Relaxed structures from a DFT study of B substituting for Si at the Σ5 (310)[001] symmetric tilt grain boundary in fluorite NiSi2

They can include metastable forms and reference structures, such as a clean host or a free molecule. Learned potentials proposed many of the starting structures, and made any amorphous part.

A slab (BNi56Si111), relaxed in r2SCAN with the first 26 atoms held:
168
Lattice="5.3861 8.5162 0 -5.3861 8.5162 0 0 0 37.64" pbc="T T F"
Ni -0.23 6.217 18.13
Ni -0.23 14.733 18.13
Si -4.056 10.479 18.212
Si 1.33 10.479 18.212
Si -1.439 10.577 18.234
Si 3.947 10.577 18.234
Si -1.525 4.531 19.101
Si -1.525 13.046 19.101
Si 1.354 4.805 19.171
Ni -2.628 8.946 19.198
Ni 2.758 8.946 19.198
Si 1.354 13.321 19.171
Ni -4.043 7.02 19.839
Si -1.496 6.996 19.829
Ni 1.343 7.019 19.839
Si 3.89 6.996 19.829
Si 0.082 2.97 19.974
Si 0.082 11.487 19.974
Ni -2.606 5.163 21.07
Ni 2.78 5.162 21.07
Si -3.947 8.991 21.174
Si 1.439 8.991 21.174
Si -1.452 9.127 21.224
Si 3.934 9.127 21.224
Ni 0.034 2.175 22.011
Ni 0.034 10.691 22.011
Si 2.529 4.532 6.639
Si 2.398 12.952 6.805
Si 1.346 2.547 7.3
Si 0.753 11.407 7.471
Si -1.019 3.282 7.639
Si 0.75 4.989 8.098
Si -0.945 13.151 8.082
Ni -0.086 1.077 8.175
Ni -0.108 9.455 8.275
B 1.135 13.438 8.411
Si 3.828 7.899 8.834
Si -4.04 7.905 8.875
Si -1.616 7.876 8.937
Si 1.386 7.862 8.894
Ni -2.834 12.096 9.024
Ni 2.542 12.08 9.082
Ni -0.067 14.693 9.592
Si -1.518 10.355 9.749
Ni -0.097 6.246 9.799
Si 1.242 10.349 9.8
Si -4.157 10.41 9.83
Si 3.925 10.391 9.787
Si -1.469 4.537 10.605
Si 1.2 4.503 10.614
Si -1.453 13.006 10.598
Si 1.214 13.027 10.617
Ni -2.881 8.76 10.799
Ni 2.611 8.755 10.769
Si -4.221 7.037 11.416
Si 3.976 7.027 11.357
Si -1.471 7.066 11.428
Si 1.218 7.07 11.449
Ni -0.123 2.798 11.518
Ni -0.122 11.292 11.486
Ni -2.847 5.393 12.335
Ni 2.596 5.379 12.304
Si -1.482 9.631 12.345
Si -4.195 9.622 12.399
Si 1.229 9.616 12.354
Si 3.923 9.637 12.369
Si -1.494 3.682 13.133
Si 1.243 3.676 13.146
Si -1.478 12.168 13.145
Ni -0.142 7.925 13.17
Si 1.224 12.178 13.153
Ni -0.161 16.408 13.166
Si 3.879 6.241 14.025
Si -1.511 6.257 14.014
Si 1.23 6.253 13.992
Si 1.215 14.765 14.023
Ni -2.815 10.505 14.059
Ni 2.571 10.508 14.053
Ni -0.128 4.549 14.787
Ni -0.136 13.044 14.807
Si -4.184 8.791 14.858
Si -1.468 8.799 14.88
Si 1.205 8.804 14.866
Si 3.908 8.79 14.872
Si -1.451 2.865 15.694
Si 1.206 2.869 15.703
Ni -2.86 7.139 15.734
Ni 2.518 7.134 15.729
Si -1.457 11.37 15.711
Si 1.211 11.376 15.706
Ni -0.099 1.149 16.535
Si -1.495 5.411 16.48
Si 1.179 5.408 16.518
Si -1.504 13.924 16.484
Si 1.185 13.924 16.519
Ni -0.095 9.665 16.55
Ni -2.834 12.258 17.338
Ni 2.56 12.259 17.332
Si -1.474 7.995 17.393
Si 3.911 7.996 17.39
Si -4.136 7.941 17.603
Si 1.249 7.938 17.6
Si -4.003 6.657 22.083
Si 1.384 6.657 22.083
Si -1.303 6.674 22.176
Si 4.084 6.674 22.176
Si -1.335 3.992 22.71
Si 1.429 3.996 22.71
Si -1.335 12.508 22.71
Si 1.429 12.513 22.71
Ni -2.645 8.307 23.074
Ni 2.742 8.306 23.074
Ni 0.05 5.703 23.704
Si -4.003 10.021 23.746
Si 1.383 10.02 23.746
Ni 0.05 14.219 23.705
Si -1.295 10.024 23.769
Si 4.091 10.024 23.768
Si -4.013 7.399 24.641
Si 1.373 7.4 24.64
Ni -2.651 11.719 24.561
Ni 2.735 11.719 24.561
Si -1.278 7.413 24.668
Si 4.108 7.413 24.668
Ni 0.055 0.623 25.442
Si 1.382 4.849 25.398
Si -1.289 4.851 25.392
Ni 0.055 9.139 25.443
Si -1.289 13.368 25.393
Si 1.383 13.365 25.398
Si -1.313 2.313 26.28
Si 1.408 2.314 26.28
Ni -2.649 6.515 26.29
Ni 2.737 6.516 26.29
Si -1.313 10.829 26.28
Si 1.408 10.83 26.28
Ni 0.045 3.988 27.087
Si -3.962 8.264 27.103
Si -1.328 8.264 27.104
Si 1.424 8.264 27.103
Si 4.058 8.265 27.104
Ni 0.045 12.504 27.087
Ni -2.642 9.94 27.924
Ni 2.744 9.941 27.924
Si -1.292 5.669 27.983
Si 1.383 5.668 27.982
Si -1.293 14.185 27.983
Si 1.383 14.184 27.983
Ni 0.045 7.409 28.638
Ni 0.045 15.925 28.638
Si -1.333 3.155 28.885
Si 1.426 3.152 28.878
Si -1.333 11.67 28.884
Si 1.427 11.668 28.879
Ni -2.649 4.889 29.619
Ni 2.737 4.889 29.619
Si -3.996 9.031 29.715
Si -1.295 9.033 29.721
Si 1.39 9.032 29.714
Si 4.091 9.034 29.721
Ni 0.049 2.18 30.316
Ni 0.049 10.697 30.316
Si -1.155 6.486 30.468
Si 1.248 6.485 30.469
Si -1.157 15.003 30.468
Si 1.246 15.001 30.469
Ni -2.648 7.994 31.139
Ni 2.738 7.997 31.14
